Relaxed crystal structures

Li3AgF6 (R-3), relaxed in r2SCAN:
{"group": "R-3", "cell": {"a": 8.623, "c": 10.241}, "sites": [["Ag", "3a", 0, 0, 0], ["Ag", "3b", 0, 0, 0.5], ["Li", "18f", 0.9643, 0.2263, 0.2895], ["F", "18f", 0.8007, 0.7903, 0.1057], ["F", "18f", 0.1698, 0.1887, 0.3673]]}

LiAg2F6 (C2/c), relaxed in r2SCAN:
{"group": "C2/c", "cell": {"a": 5.706, "b": 8.696, "c": 9.42, "beta": 91.71}, "sites": [["Ag", "4a", 0, 0, 0], ["Ag", "4e", 0, 0.3406, 0.25], ["Li", "4e", 0, 0.687, 0.25], ["F", "8f", 0.851, 0.5047, 0.1384], ["F", "8f", 0.8323, 0.1805, 0.1409], ["F", "8f", 0.3684, 0.3325, 0.1209]]}

LiAu2F6 (C2/c), relaxed in r2SCAN:
{"group": "C2/c", "cell": {"a": 5.953, "b": 9.054, "c": 9.911, "beta": 97.81}, "sites": [["Au", "4a", 0, 0, 0], ["Au", "4e", 0, 0.3713, 0.25], ["Li", "4e", 0, 0.7229, 0.25], ["F", "8f", 0.8243, 0.5305, 0.1512], ["F", "8f", 0.8058, 0.2227, 0.156], ["F", "8f", 0.3674, 0.3537, 0.116]]}

LiAg2F4 (I4/mcm), relaxed in r2SCAN:
{"group": "I4/mcm", "cell": {"a": 5.844, "c": 11.312}, "sites": [["Ag", "4d", 0, 0.5, 0], ["Ag", "4a", 0, 0, 0.25], ["Li", "4b", 0, 0.5, 0.25], ["F", "16l", 0.1685, 0.6685, 0.1403]]}

LiAg2F4 (I-4), relaxed in HSE06:
{"group": "I-4", "cell": {"a": 5.877, "c": 6.273}, "sites": [["Ag", "2a", 0, 0, 0], ["Ag", "2b", 0, 0, 0.5], ["Li", "2c", 0, 0.5, 0.25], ["F", "8g", 0.1614, 0.3067, 0.0678]]}

LiAg2F4 (C2/c), relaxed in r2SCAN:
{"group": "C2/c", "cell": {"a": 8.542, "b": 7.375, "c": 6.18, "beta": 95.63}, "sites": [["Ag", "4c", 0.25, 0.25, 0], ["Ag", "4d", 0.25, 0.25, 0.5], ["Li", "4e", 0, 0.0007, 0.25], ["F", "8f", -0.0031, 0.1865, -0.003], ["F", "8f", 0.2334, 0.0067, 0.2895]]}

LiCu2F4 (C2/m), relaxed in r2SCAN:
{"group": "C2/m", "cell": {"a": 7.851, "b": 6.656, "c": 3.006, "beta": 95.32}, "sites": [["Li", "2a", 0, 0, 0], ["Cu", "4f", 0.25, 0.25, 0.5], ["F", "4h", 0, 0.2027, 0.5], ["F", "4i", 0.248, 0, 0.1215]]}

Li3Ag2F6 (P1), relaxed in r2SCAN:
{"group": "P1", "cell": {"a": 5.327, "b": 5.164, "c": 5.523, "alpha": 77.35, "beta": 70.23, "gamma": 70.57}, "sites": [["Ag", "1a", 0, 0, 0], ["Ag", "1a", 0.4823, 0.5148, -0.0192], ["Li", "1a", 0.7194, 0.5694, 0.3875], ["Li", "1a", 0.6736, 1.0227, 0.6031], ["Li", "1a", 0.1633, 0.4404, 0.5774], ["F", "1a", 0.2784, 0.2754, 0.882], ["F", "1a", 0.7269, 0.7454, 1.022], ["F", "1a", -0.0237, 0.7521, 0.3965], ["F", "1a", 0.8828, 0.2591, 0.6304], ["F", "1a", 0.5288, 0.3166, 0.3545], ["F", "1a", 0.4372, 0.7834, 0.6352]]}
